Relaxed structures from a DFT study of Al on Cu's site at the 1/2⟨110⟩ edge dislocation in Cu (Fm-3m)

They can include metastable forms and reference structures, such as a clean host or a free molecule. Learned potentials proposed many of the starting structures, and made any amorphous part.

The defect in the dipole's cell (AlCu743), relaxed in PBEsol with the first 502 atoms held:
744
Lattice="39.2928 0 0 0.0652 24.6673 2.1821 0 0 8.7284" pbc="T T T"
Cu 12.999 1.242 0.629
Cu 15.63 1.194 0.639
Cu 18.799 7.198 0.646
Cu 26.096 0.787 0.714
Cu 28.706 0.751 0.716
Cu 31.32 0.75 0.717
Cu 33.928 0.782 0.716
Cu 23.487 0.863 0.704
Cu 36.534 0.855 0.705
Cu 20.872 0.974 0.684
Cu 39.145 0.963 0.687
Cu 18.251 1.096 0.66
Cu 4.413 7.314 0.707
Cu 16.393 7.328 0.745
Cu 6.801 7.376 0.841
Cu 14.007 7.36 0.882
Cu 9.194 7.347 0.952
Cu 11.606 7.337 0.968
Cu 11.69 3.262 1.247
Cu 1.09 3.043 1.344
Cu 19.637 3.057 1.338
Cu 3.714 3.163 1.313
Cu 6.355 3.248 1.277
Cu 14.358 3.248 1.267
Cu 17.007 3.177 1.303
Cu 9.016 3.266 1.251
Cu 25.071 9.005 1.345
Cu 27.552 8.967 1.328
Cu 30.038 8.955 1.322
Cu 32.524 8.962 1.328
Cu 35.009 8.998 1.342
Cu 27.433 2.8 1.384
Cu 30.016 2.782 1.385
Cu 32.599 2.797 1.386
Cu 35.184 2.846 1.381
Cu 22.25 2.94 1.364
Cu 24.846 2.852 1.379
Cu 37.776 2.931 1.367
Cu 22.6 9.085 1.366
Cu 37.483 9.075 1.36
Cu 0.648 9.191 1.385
Cu 20.147 9.207 1.397
Cu 17.708 9.346 1.448
Cu 25.18 15.216 1.362
Cu 34.923 15.206 1.37
Cu 22.742 15.31 1.433
Cu 15.269 9.433 1.52
Cu 20.303 15.45 1.482
Cu 17.848 15.568 1.511
Cu 12.832 9.444 1.587
Cu 10.356 5.27 1.825
Cu 13.034 5.269 1.841
Cu 4.961 5.233 1.935
Cu 15.742 5.24 1.909
Cu 7.671 5.276 1.856
Cu 28.846 17.306 1.912
Cu 31.258 17.299 1.918
Cu 21.044 5.02 2.031
Cu 38.989 5.01 2.039
Cu 2.3 5.124 2.001
Cu 18.425 5.138 1.986
Cu 26.448 17.282 2.005
Cu 33.654 17.268 2.021
Cu 28.745 4.833 2.072
Cu 31.298 4.831 2.073
Cu 23.625 4.925 2.056
Cu 26.189 4.862 2.068
Cu 33.853 4.858 2.071
Cu 36.414 4.918 2.061
Cu 28.811 11.034 2.053
Cu 31.277 11.031 2.054
Cu 33.744 11.046 2.075
Cu 23.883 11.112 2.106
Cu 26.346 11.054 2.075
Cu 36.209 11.102 2.103
Cu 21.429 11.22 2.137
Cu 24.061 17.325 2.143
Cu 18.982 11.357 2.171
Cu 16.533 11.468 2.212
Cu 21.652 17.459 2.234
Cu 27.432 23.404 2.246
Cu 30.076 23.39 2.249
Cu 32.718 23.4 2.246
Cu 24.803 23.457 2.235
Cu 35.344 23.451 2.234
Cu 22.181 23.559 2.213
Cu 19.561 23.681 2.189
Cu 16.947 23.789 2.17
Cu 19.193 17.585 2.266
Cu 14.316 1.224 2.814
Cu 16.941 1.15 2.831
Cu 24.998 6.94 2.784
Cu 27.512 6.899 2.781
Cu 30.03 6.886 2.78
Cu 32.547 6.896 2.782
Cu 35.064 6.934 2.784
Cu 22.495 7.017 2.787
Cu 37.572 7.008 2.784
Cu 0.765 7.115 2.794
Cu 20.02 7.13 2.805
Cu 3.209 7.248 2.841
Cu 25.143 13.148 2.826
Cu 27.597 13.119 2.782
Cu 30.048 13.114 2.764
Cu 32.5 13.112 2.784
Cu 34.956 13.138 2.828
Cu 30.013 0.746 2.898
Cu 24.791 0.82 2.893
Cu 27.4 0.765 2.898
Cu 32.625 0.761 2.899
Cu 35.231 0.814 2.894
Cu 22.18 0.915 2.877
Cu 37.838 0.906 2.879
Cu 19.562 1.036 2.854
Cu 17.591 7.269 2.869
Cu 22.69 13.235 2.871
Cu 20.244 13.369 2.907
Cu 17.794 13.494 2.938
Cu 5.608 7.36 2.953
Cu 15.2 7.36 2.996
Cu 20.692 19.578 3.042
Cu 18.099 19.684 3.009
Cu 12.81 7.347 3.118
Cu 7.995 7.365 3.088
Cu 23.334 19.458 3.099
Cu 10.399 7.336 3.155
Cu 26.039 19.384 3.182
Cu 28.735 19.375 3.229
Cu 31.409 19.37 3.226
Cu 34.108 19.375 3.173
Cu 7.683 3.263 3.444
Cu 10.353 3.264 3.428
Cu 13.026 3.259 3.437
Cu 20.946 2.996 3.534
Cu 39.077 2.984 3.539
Cu 2.4 3.104 3.512
Cu 18.324 3.12 3.504
Cu 5.032 3.214 3.477
Cu 15.685 3.222 3.467
Cu 23.833 9.04 3.537
Cu 26.311 8.982 3.518
Cu 28.795 8.958 3.506
Cu 31.281 8.956 3.506
Cu 33.767 8.975 3.517
Cu 36.248 9.031 3.533
Cu 26.4 15.2 3.506
Cu 28.835 15.202 3.456
Cu 31.267 15.197 3.458
Cu 33.703 15.189 3.514
Cu 26.14 2.821 3.565
Cu 28.725 2.787 3.567
Cu 31.308 2.786 3.568
Cu 33.891 2.817 3.567
Cu 23.549 2.892 3.555
Cu 36.479 2.884 3.558
Cu 21.371 9.142 3.562
Cu 38.715 9.129 3.553
Cu 18.926 9.278 3.602
Cu 36.143 15.245 3.589
Cu 23.96 15.253 3.582
Cu 21.523 15.38 3.643
Cu 14.05 9.445 3.74
Cu 16.489 9.4 3.664
Cu 19.077 15.513 3.68
Cu 16.613 15.611 3.704
Cu 22.108 21.536 3.732
Cu 19.487 21.659 3.703
Cu 16.885 21.76 3.683
Cu 24.745 21.429 3.769
Cu 27.402 21.386 3.801
Cu 30.075 21.38 3.811
Cu 32.746 21.379 3.798
Cu 35.399 21.422 3.766
Cu 9.018 5.274 4.016
Cu 11.693 5.269 4.009
Cu 17.093 5.196 4.133
Cu 6.315 5.265 4.074
Cu 14.385 5.262 4.051
Cu 27.644 17.294 4.13
Cu 30.053 17.308 4.084
Cu 32.459 17.282 4.141
Cu 24.909 4.889 4.246
Cu 35.132 4.884 4.25
Cu 22.338 4.968 4.228
Cu 37.699 4.961 4.234
Cu 0.993 5.065 4.204
Cu 19.741 5.077 4.194
Cu 3.622 5.183 4.154
Cu 27.579 11.041 4.244
Cu 30.044 11.031 4.232
Cu 32.511 11.035 4.245
Cu 27.468 4.844 4.253
Cu 30.021 4.828 4.255
Cu 32.575 4.841 4.255
Cu 25.114 11.077 4.273
Cu 34.978 11.068 4.271
Cu 37.438 11.149 4.3
Cu 22.654 11.16 4.304
Cu 20.205 11.288 4.336
Cu 25.255 17.287 4.257
Cu 34.846 17.277 4.274
Cu 15.642 23.831 4.346
Cu 17.758 11.419 4.373
Cu 15.305 11.501 4.418
Cu 22.862 17.388 4.38
Cu 20.428 17.526 4.438
Cu 26.115 23.425 4.424
Cu 28.753 23.394 4.43
Cu 31.399 23.391 4.43
Cu 34.033 23.419 4.424
Cu 23.492 23.503 4.407
Cu 36.653 23.495 4.406
Cu 20.87 23.62 4.383
Cu 18.253 23.739 4.361
Cu 17.949 17.636 4.453
Cu 20.872 0.974 5.048
Cu 18.251 1.096 5.024
Cu 12.999 1.242 4.993
Cu 15.63 1.194 5.003
Cu 26.254 6.915 4.964
Cu 28.771 6.889 4.962
Cu 31.288 6.888 4.963
Cu 33.806 6.911 4.966
Cu 23.744 6.974 4.967
Cu 36.32 6.966 4.966
Cu 21.253 7.069 4.975
Cu 38.819 7.058 4.969
Cu 1.993 7.179 4.992
Cu 18.799 7.198 5.011
Cu 26.37 13.128 4.984
Cu 28.823 13.116 4.951
Cu 31.274 13.112 4.952
Cu 33.728 13.119 4.987
Cu 23.916 13.183 5.031
Cu 36.183 13.174 5.033
Cu 26.096 0.787 5.079
Cu 28.706 0.751 5.08
Cu 31.32 0.75 5.081
Cu 33.928 0.782 5.08
Cu 23.487 0.863 5.068
Cu 36.534 0.855 5.07
Cu 39.145 0.963 5.051
Cu 4.413 7.314 5.071
Cu 16.393 7.328 5.109
Cu 21.467 13.3 5.072
Cu 19.02 13.436 5.105
Cu 16.565 13.54 5.136
Cu 6.801 7.376 5.206
Cu 14.007 7.36 5.246
Cu 22.005 19.517 5.248
Cu 19.391 19.634 5.205
Cu 16.812 19.727 5.182
Cu 9.194 7.347 5.316
Cu 11.606 7.337 5.332
Cu 24.681 19.411 5.322
Cu 35.464 19.403 5.313
Cu 27.392 19.376 5.395
Cu 30.071 19.374 5.415
Cu 32.754 19.367 5.389
Cu 6.355 3.248 5.641
Cu 14.358 3.248 5.632
Cu 9.016 3.266 5.615
Cu 11.69 3.262 5.612
Cu 30.051 15.202 5.632
Cu 27.433 2.8 5.749
Cu 35.184 2.846 5.746
Cu 22.25 2.94 5.728
Cu 24.846 2.852 5.743
Cu 37.776 2.931 5.731
Cu 1.09 3.043 5.708
Cu 19.637 3.057 5.702
Cu 3.714 3.163 5.677
Cu 17.007 3.177 5.668
Cu 25.071 9.005 5.709
Cu 27.552 8.967 5.693
Cu 30.038 8.955 5.686
Cu 32.524 8.962 5.692
Cu 35.009 8.998 5.707
Cu 22.6 9.085 5.73
Cu 37.483 9.075 5.724
Cu 25.18 15.216 5.727
Cu 27.619 15.199 5.657
Cu 32.484 15.189 5.662
Cu 34.923 15.206 5.734
Cu 30.016 2.782 5.75
Cu 32.599 2.797 5.75
Cu 0.648 9.191 5.75
Cu 20.147 9.207 5.761
Cu 17.708 9.346 5.812
Cu 22.742 15.31 5.798
Cu 20.303 15.45 5.846
Cu 15.269 9.433 5.884
Cu 17.848 15.568 5.875
Cu 23.424 21.477 5.933
Cu 20.795 21.598 5.898
Cu 18.184 21.713 5.874
Cu 12.832 9.444 5.951
Cu 26.071 21.399 5.969
Cu 28.737 21.382 5.991
Cu 31.411 21.378 5.99
Cu 34.075 21.391 5.966
Cu 7.671 5.276 6.22
Cu 10.356 5.27 6.189
Cu 13.034 5.268 6.205
Cu 18.425 5.138 6.35
Cu 4.961 5.233 6.299
Cu 15.742 5.24 6.273
Cu 28.846 17.306 6.276
Cu 31.258 17.299 6.282
Cu 28.745 4.833 6.436
Cu 31.298 4.831 6.437
Cu 23.625 4.925 6.421
Cu 26.189 4.862 6.432
Cu 33.853 4.858 6.435
Cu 36.414 4.918 6.425
Cu 21.044 5.02 6.395
Cu 38.989 5.01 6.403
Cu 2.3 5.124 6.365
Cu 28.811 11.034 6.417
Cu 31.277 11.031 6.418
Cu 33.744 11.046 6.439
Cu 26.346 11.054 6.439
Cu 26.448 17.282 6.369
Cu 33.654 17.268 6.385
Cu 23.883 11.112 6.471
Cu 36.209 11.102 6.468
Cu 21.429 11.22 6.501
Cu 18.982 11.357 6.535
Cu 24.061 17.325 6.507
Cu 16.947 23.789 6.534
Cu 16.533 11.468 6.577
Cu 21.652 17.459 6.599
Cu 19.193 17.585 6.631
Cu 27.432 23.404 6.61
Cu 30.076 23.39 6.613
Cu 32.718 23.4 6.61
Cu 24.803 23.457 6.599
Cu 35.344 23.451 6.598
Cu 22.181 23.559 6.577
Cu 19.561 23.681 6.553
Cu 24.998 6.94 7.148
Cu 27.512 6.899 7.145
Cu 30.03 6.886 7.144
Cu 32.547 6.896 7.146
Cu 35.064 6.934 7.148
Cu 37.572 7.008 7.148
Cu 27.597 13.119 7.146
Cu 30.049 13.114 7.128
Cu 32.5 13.112 7.148
Cu 22.18 0.915 7.241
Cu 37.838 0.906 7.243
Cu 19.562 1.036 7.218
Cu 14.316 1.224 7.178
Cu 16.941 1.15 7.195
Cu 22.495 7.017 7.151
Cu 0.765 7.115 7.157
Cu 20.02 7.13 7.168
Cu 3.209 7.248 7.204
Cu 17.591 7.269 7.233
Cu 25.143 13.148 7.19
Cu 34.956 13.138 7.192
Cu 22.69 13.235 7.235
Cu 30.013 0.746 7.262
Cu 24.791 0.82 7.256
Cu 27.4 0.765 7.262
Cu 32.625 0.761 7.263
Cu 35.231 0.814 7.258
Cu 5.608 7.36 7.316
Cu 20.244 13.369 7.271
Cu 17.794 13.494 7.303
Cu 15.2 7.36 7.36
Cu 20.692 19.578 7.406
Cu 18.099 19.684 7.374
Cu 10.399 7.336 7.519
Cu 12.809 7.347 7.482
Cu 7.995 7.365 7.452
Cu 26.039 19.384 7.546
Cu 34.108 19.375 7.537
Cu 23.334 19.458 7.463
Cu 28.735 19.375 7.593
Cu 31.409 19.37 7.59
Cu 5.032 3.214 7.841
Cu 15.685 3.222 7.83
Cu 7.683 3.263 7.808
Cu 10.353 3.264 7.792
Cu 13.026 3.259 7.801
Cu 28.835 15.202 7.82
Cu 31.267 15.197 7.823
Cu 26.14 2.821 7.929
Cu 28.725 2.787 7.931
Cu 31.308 2.786 7.932
Cu 33.891 2.817 7.931
Cu 23.549 2.892 7.919
Cu 36.479 2.884 7.921
Cu 20.946 2.996 7.898
Cu 39.077 2.984 7.902
Cu 2.4 3.104 7.875
Cu 18.324 3.12 7.868
Cu 23.833 9.04 7.901
Cu 26.311 8.982 7.882
Cu 28.795 8.958 7.869
Cu 31.281 8.956 7.869
Cu 33.767 8.975 7.881
Cu 36.248 9.031 7.896
Cu 21.371 9.142 7.926
Cu 38.715 9.129 7.917
Cu 26.4 15.2 7.871
Cu 33.703 15.189 7.878
Cu 23.96 15.253 7.947
Cu 18.926 9.278 7.965
Cu 16.489 9.4 8.028
Cu 36.143 15.245 7.954
Cu 21.523 15.379 8.007
Cu 19.077 15.513 8.045
Cu 16.885 21.76 8.048
Cu 14.05 9.445 8.104
Cu 16.613 15.611 8.069
Cu 24.745 21.429 8.134
Cu 35.399 21.422 8.13
Cu 22.108 21.536 8.097
Cu 19.487 21.659 8.067
Cu 27.402 21.386 8.165
Cu 30.075 21.38 8.176
Cu 32.746 21.379 8.162
Cu 6.315 5.265 8.438
Cu 9.018 5.274 8.38
Cu 11.693 5.269 8.373
Cu 14.385 5.262 8.414
Cu 30.053 17.308 8.448
Cu 3.622 5.183 8.518
Cu 17.093 5.196 8.497
Cu 27.644 17.294 8.494
Cu 32.459 17.282 8.506
Cu 27.468 4.844 8.616
Cu 30.021 4.828 8.618
Cu 32.575 4.841 8.619
Cu 24.909 4.889 8.609
Cu 35.132 4.884 8.613
Cu 22.338 4.968 8.592
Cu 37.699 4.961 8.597
Cu 0.993 5.065 8.568
Cu 19.741 5.077 8.558
Cu 27.579 11.041 8.608
Cu 30.044 11.031 8.596
Cu 32.511 11.035 8.608
Cu 25.114 11.077 8.637
Cu 34.978 11.068 8.635
Cu 25.255 17.287 8.622
Cu 34.846 17.277 8.638
Cu 37.438 11.149 8.663
Cu 22.654 11.16 8.668
Cu 20.205 11.288 8.699
Cu 17.758 11.419 8.737
Cu 22.862 17.388 8.744
Cu 20.87 23.62 8.748
Cu 18.253 23.739 8.725
Cu 15.642 23.831 8.711
Cu 15.305 11.501 8.782
Cu 20.428 17.526 8.803
Cu 17.949 17.636 8.818
Cu 26.115 23.425 8.789
Cu 28.753 23.394 8.795
Cu 31.399 23.391 8.795
Cu 34.033 23.419 8.789
Cu 23.492 23.503 8.771
Cu 36.653 23.495 8.771
Cu 26.254 6.915 9.328
Cu 28.771 6.889 9.326
Cu 31.288 6.888 9.327
Cu 33.806 6.911 9.329
Cu 23.744 6.974 9.331
Cu 36.32 6.966 9.33
Cu 21.253 7.069 9.338
Cu 38.819 7.058 9.332
Cu 26.37 13.128 9.349
Cu 28.823 13.116 9.315
Cu 31.274 13.112 9.317
Cu 1.993 7.179 9.356
Cu 33.728 13.119 9.352
Cu 23.916 13.183 9.396
Cu 36.183 13.174 9.398
Cu 21.467 13.3 9.436
Cu 19.02 13.436 9.47
Cu 16.565 13.54 9.501
Cu 16.812 19.727 9.546
Cu 22.005 19.517 9.613
Cu 19.391 19.634 9.57
Cu 24.681 19.411 9.687
Cu 35.464 19.403 9.677
Cu 27.392 19.376 9.76
Cu 30.071 19.374 9.78
Cu 32.754 19.367 9.753
Cu 27.619 15.199 10.022
Cu 30.051 15.202 9.997
Cu 32.484 15.189 10.027
Cu 18.184 21.713 10.239
Cu 26.071 21.399 10.334
Cu 34.075 21.391 10.331
Cu 23.424 21.477 10.297
Cu 20.795 21.598 10.263
Cu 28.737 21.382 10.356
Cu 31.411 21.378 10.355
Cu 5.089 1.186 0.642
Cu 7.713 1.241 0.629
Cu 10.354 1.254 0.627
Cu 2.47 1.083 0.664
Cu 3.089 9.328 1.43
Cu 37.36 15.303 1.439
Cu 5.527 9.431 1.498
Cu 0.507 15.44 1.485
Cu 2.962 15.56 1.514
Cu 5.436 15.639 1.539
Cu 15.376 15.644 1.532
Cu 12.895 15.679 1.546
Cu 10.399 9.442 1.607
Cu 7.966 9.454 1.572
Cu 7.922 15.679 1.553
Cu 10.41 15.69 1.553
Cu 38.664 11.207 2.131
Cu 1.818 11.341 2.163
Cu 4.265 11.459 2.203
Cu 36.04 17.319 2.158
Cu 38.454 17.452 2.243
Cu 37.962 23.55 2.214
Cu 1.287 23.67 2.192
Cu 3.9 23.781 2.17
Cu 6.506 23.859 2.156
Cu 9.114 23.894 2.157
Cu 11.728 23.895 2.16
Cu 14.339 23.863 2.161
Cu 6.72 11.519 2.251
Cu 9.175 11.531 2.286
Cu 11.626 11.528 2.29
Cu 14.078 11.518 2.259
Cu 1.622 17.576 2.27
Cu 4.115 17.67 2.274
Cu 6.637 17.729 2.276
Cu 14.191 17.732 2.275
Cu 16.7 17.677 2.273
Cu 9.164 17.756 2.277
Cu 11.677 17.756 2.278
Cu 3.78 1.139 2.834
Cu 6.399 1.222 2.816
Cu 9.032 1.252 2.809
Cu 11.677 1.251 2.809
Cu 1.161 1.023 2.858
Cu 37.407 13.226 2.871
Cu 0.559 13.356 2.905
Cu 3.008 13.483 2.936
Cu 5.469 13.568 2.969
Cu 7.937 13.605 2.996
Cu 10.404 13.612 3.006
Cu 12.87 13.603 2.996
Cu 15.335 13.572 2.969
Cu 0.146 19.568 3.041
Cu 2.735 19.674 3.007
Cu 5.305 19.755 2.983
Cu 7.866 19.802 2.977
Cu 10.421 19.816 2.985
Cu 12.974 19.804 2.988
Cu 15.531 19.761 2.993
Cu 36.806 19.451 3.092
Cu 1.87 9.258 3.587
Cu 4.307 9.388 3.643
Cu 38.578 15.371 3.647
Cu 6.747 9.45 3.719
Cu 1.729 15.502 3.682
Cu 4.193 15.602 3.705
Cu 6.678 15.66 3.724
Cu 9.17 15.684 3.734
Cu 11.655 15.685 3.732
Cu 14.137 15.665 3.722
Cu 38.032 21.528 3.732
Cu 1.357 21.649 3.704
Cu 3.958 21.752 3.68
Cu 6.545 21.828 3.664
Cu 14.297 21.828 3.675
Cu 9.128 21.858 3.669
Cu 11.712 21.859 3.673
Cu 9.184 9.447 3.778
Cu 11.616 9.44 3.785
Cu 0.595 11.273 4.329
Cu 5.204 23.825 4.344
Cu 7.809 23.882 4.338
Cu 10.419 23.898 4.341
Cu 13.033 23.883 4.342
Cu 3.04 11.404 4.364
Cu 5.492 11.496 4.408
Cu 37.241 17.383 4.392
Cu 0.386 17.517 4.443
Cu 5.369 17.703 4.443
Cu 7.905 17.746 4.445
Cu 39.272 23.609 4.384
Cu 2.596 23.727 4.362
Cu 7.949 11.527 4.452
Cu 10.401 11.527 4.474
Cu 12.851 11.525 4.46
Cu 2.864 17.625 4.455
Cu 12.934 17.747 4.458
Cu 15.447 17.709 4.456
Cu 10.421 17.756 4.46
Cu 2.469 1.084 5.029
Cu 5.088 1.187 5.006
Cu 7.713 1.243 4.994
Cu 10.354 1.255 4.991
Cu 38.63 13.289 5.071
Cu 1.782 13.423 5.103
Cu 4.235 13.526 5.132
Cu 6.703 13.585 5.165
Cu 9.173 13.605 5.184
Cu 11.637 13.609 5.186
Cu 14.102 13.592 5.166
Cu 38.129 19.509 5.244
Cu 1.445 19.624 5.204
Cu 4.018 19.722 5.176
Cu 6.586 19.797 5.155
Cu 9.147 19.815 5.163
Cu 11.696 19.812 5.168
Cu 14.251 19.786 5.171
Cu 3.089 9.328 5.794
Cu 37.36 15.303 5.803
Cu 0.505 15.44 5.85
Cu 5.526 9.43 5.862
Cu 7.966 9.453 5.936
Cu 2.957 15.557 5.876
Cu 5.429 15.626 5.894
Cu 15.377 15.643 5.895
Cu 7.928 15.665 5.909
Cu 10.413 15.687 5.915
Cu 12.896 15.679 5.911
Cu 36.717 21.47 5.93
Cu 39.343 21.589 5.898
Cu 2.658 21.705 5.874
Cu 5.251 21.799 5.856
Cu 13.004 21.847 5.855
Cu 15.59 21.799 5.86
Cu 7.837 21.852 5.85
Cu 10.42 21.863 5.854
Cu 10.4 9.441 5.971
Cu 38.664 11.208 6.496
Cu 1.818 11.341 6.528
Cu 36.039 17.319 6.522
Cu 3.899 23.783 6.535
Cu 6.506 23.863 6.522
Cu 9.114 23.896 6.522
Cu 11.727 23.895 6.524
Cu 14.338 23.862 6.525
Cu 4.266 11.458 6.567
Cu 6.72 11.516 6.614
Cu 9.175 11.529 6.65
Cu 14.078 11.518 6.623
Cu 38.452 17.452 6.607
Cu 1.616 17.576 6.635
Cu 4.106 17.671 6.64
Al 6.637 17.732 6.64
Cu 14.193 17.732 6.639
Cu 16.701 17.677 6.637
Cu 9.173 17.756 6.641
Cu 11.683 17.756 6.642
Cu 37.963 23.55 6.577
Cu 1.287 23.67 6.555
Cu 11.625 11.528 6.654
Cu 1.159 1.024 7.223
Cu 3.779 1.14 7.199
Cu 6.399 1.222 7.18
Cu 9.032 1.253 7.173
Cu 11.678 1.252 7.174
Cu 37.408 13.226 7.235
Cu 0.561 13.358 7.27
Cu 3.01 13.484 7.301
Cu 5.47 13.563 7.332
Cu 15.334 13.572 7.334
Cu 7.936 13.6 7.359
Cu 10.403 13.612 7.37
Cu 12.869 13.604 7.361
Cu 0.145 19.568 7.403
Cu 2.731 19.678 7.374
Cu 5.295 19.771 7.358
Cu 7.876 19.817 7.352
Cu 10.426 19.819 7.351
Cu 12.975 19.804 7.351
Cu 15.531 19.761 7.358
Cu 36.806 19.451 7.456
Cu 1.87 9.259 7.951
Cu 4.307 9.388 8.008
Cu 38.578 15.371 8.012
Cu 1.732 15.505 8.047
Cu 3.95 21.759 8.048
Cu 6.545 21.831 8.033
Cu 14.297 21.828 8.039
Cu 9.135 21.866 8.036
Cu 11.714 21.86 8.038
Cu 9.184 9.447 8.143
Cu 6.747 9.45 8.084
Cu 4.195 15.604 8.073
Cu 6.679 15.652 8.098
Cu 9.168 15.684 8.101
Cu 11.652 15.687 8.097
Cu 14.136 15.665 8.086
Cu 38.031 21.528 8.096
Cu 1.354 21.65 8.069
Cu 11.615 9.441 8.15
Cu 0.595 11.274 8.693
Cu 3.041 11.407 8.729
Cu 39.271 23.61 8.749
Cu 2.592 23.731 8.728
Cu 5.203 23.826 8.709
Cu 7.81 23.883 8.703
Cu 10.423 23.901 8.706
Cu 13.034 23.884 8.706
Cu 5.493 11.497 8.772
Cu 7.948 11.528 8.817
Cu 10.4 11.53 8.839
Cu 12.851 11.526 8.825
Cu 37.241 17.383 8.756
Cu 0.386 17.518 8.809
Cu 2.864 17.63 8.821
Cu 5.369 17.706 8.834
Cu 7.906 17.747 8.834
Cu 12.935 17.748 8.824
Cu 15.447 17.709 8.82
Cu 10.422 17.761 8.825
Cu 38.631 13.289 9.435
Cu 1.784 13.424 9.468
Cu 4.24 13.533 9.499
Cu 6.703 13.588 9.533
Cu 14.102 13.593 9.53
Cu 4.017 19.722 9.544
Cu 6.587 19.788 9.529
Cu 9.15 19.816 9.531
Cu 11.701 19.815 9.534
Cu 14.252 19.787 9.536
Cu 9.169 13.611 9.55
Cu 11.635 13.611 9.55
Cu 38.129 19.509 9.609
Cu 1.441 19.626 9.57
Cu 2.656 21.705 10.239
Cu 5.251 21.793 10.218
Cu 7.839 21.846 10.213
Cu 13.006 21.849 10.221
Cu 15.59 21.799 10.225
Cu 10.423 21.864 10.219
Cu 36.717 21.47 10.295
Cu 39.341 21.59 10.264
